Relaxed structures: Fd-3m Si(100) on Fm-3m LiF(100)

1 cell of Si(100) on 2 of LiF(100), with [01-1] along [001]; the film is strained by +3.3% and +3.3% in the plane and −2.8% along its normal. The learned potential PET-MAD placed the film on the substrate, for up to three pairs of terminations. DFT then relaxed up to 6 Å on each side of the interface, with the rest of the substrate held and the rest of the film rigid, and the same atoms of each slab alone.

The interface (F18H2Li18Si17), relaxed in r2SCAN+rVV10:
55
Lattice="2.8046 2.8046 0 -2.8046 2.8046 0 0 0 53.76" pbc="T T F"
F -1.398 1.402 6.725
F -1.398 4.207 6.725
Li -2.803 2.803 6.807
Li 0.001 2.803 6.807
Li -1.398 1.404 8.74
Li -1.398 4.209 8.74
F -2.802 2.804 8.751
F 0.003 2.804 8.751
Li 0 0 10.74
F -1.402 1.402 10.74
F 1.402 1.402 10.74
Li 0 2.805 10.74
F 0 0 12.723
Li -1.402 1.402 12.723
Li 1.402 1.402 12.723
F 0 2.805 12.723
Li 0 0 14.707
F -1.402 1.402 14.707
F 1.402 1.402 14.707
Li 0 2.805 14.707
F 0 0 16.69
Li -1.402 1.402 16.69
Li 1.402 1.402 16.69
F 0 2.805 16.69
F -1.4 1.402 18.672
Li -2.804 2.805 18.671
Li 0.002 2.804 18.669
F -1.399 4.206 18.667
Li -1.4 1.405 20.631
F -2.8 2.805 20.66
F 0.007 2.803 20.659
Li -1.398 4.206 20.692
F -1.397 4.208 22.616
Li -0.011 0.019 22.675
F -1.38 1.387 22.747
Li 0.01 2.802 22.651
Si -1.979 1.986 25.185
Si 0.084 2.728 26.157
Si -1.341 4.155 27.52
Si -2.727 2.737 28.855
Si -1.323 1.332 30.178
Si 0.08 2.734 31.497
Si -1.323 4.136 32.817
Si -2.725 2.734 34.136
Si -1.323 1.332 35.456
Si 0.08 2.734 36.775
Si -1.323 4.136 38.095
Si -2.725 2.734 39.414
Si -1.323 1.332 40.733
Si 0.078 2.736 42.05
Si -1.337 4.124 43.37
Si 0.059 5.529 44.691
Si -1.132 1.534 45.951
H -0.103 2.565 46.237
H 1.228 3.886 47.294

The strained slab of Fd-3m Si(100) alone (H2Si17), relaxed in r2SCAN+rVV10:
19
Lattice="2.8046 2.8046 0 -2.8046 2.8046 0 0 0 35.84" pbc="T T F"
Si -1.652 1.667 6.755
Si 0.138 2.682 7.949
Si -1.276 4.093 9.294
Si -2.685 2.697 10.629
Si -1.285 1.294 11.966
Si 0.118 2.696 13.286
Si -1.285 4.098 14.605
Si -2.687 2.696 15.924
Si -1.285 1.294 17.244
Si 0.118 2.696 18.563
Si -1.285 4.098 19.883
Si -2.687 2.696 21.202
Si -1.285 1.294 22.522
Si 0.116 2.698 23.838
Si -1.3 4.086 25.158
Si 0.097 5.49 26.479
Si -1.094 1.496 27.739
H -0.065 2.527 28.025
H 1.265 3.848 29.082
